Relaxed structures: Li2Mg2InGaO6

In Li2Mg2InGaO6, every In atom was replaced by Al or Tl. Each began in the structure of Li2Mg2InGaO6, and the atoms and the lattice relaxed within its symmetry.

Li2Mg2AlGaO6 (C2), relaxed in PBEsol:
{"group": "C2", "cell": {"a": 4.969, "b": 8.849, "c": 4.968, "beta": 108.82}, "sites": [["Al", "2b", 0, 0.1729, 0.5], ["Ga", "2a", 0, 0.6732, 0], ["Li", "2a", 0, 0.0201, 0], ["Li", "2b", 0, 0.5178, 0.5], ["Mg", "2a", 0, 0.3477, 0], ["Mg", "2b", 0, 0.8463, 0.5], ["O", "4c", 0.2436, 0.3217, 0.7445], ["O", "4c", 0.2437, 0.0202, 0.745], ["O", "4c", 0.2437, 0.1815, 0.2564]]}

Li2Mg2AlGaO6 (C2), relaxed in r2SCAN:
{"group": "C2", "cell": {"a": 4.957, "b": 8.83, "c": 4.955, "beta": 108.78}, "sites": [["Al", "2b", 0, 0.1731, 0.5], ["Ga", "2a", 0, 0.6732, 0], ["Li", "2a", 0, 0.0199, 0], ["Li", "2b", 0, 0.5174, 0.5], ["Mg", "2a", 0, 0.3477, 0], ["Mg", "2b", 0, 0.8466, 0.5], ["O", "4c", 0.2438, 0.0204, 0.7452], ["O", "4c", 0.2438, 0.3214, 0.7446], ["O", "4c", 0.2438, 0.1818, 0.2564]]}

Li2Mg2TlGaO6 (C2), relaxed in PBEsol:
{"group": "C2", "cell": {"a": 5.255, "b": 9.13, "c": 5.228, "beta": 108.16}, "sites": [["Ga", "2a", 0, 0.6746, 0], ["Li", "2a", 0, 0.005, 0], ["Li", "2b", 0, 0.517, 0.5], ["Mg", "2a", 0, 0.3462, 0], ["Mg", "2b", 0, 0.844, 0.5], ["O", "4c", 0.2273, 0.5092, 0.2372], ["O", "4c", 0.2295, 0.8357, 0.2357], ["O", "4c", 0.2327, 0.6882, 0.7693], ["Tl", "2b", 0, 0.1718, 0.5]]}
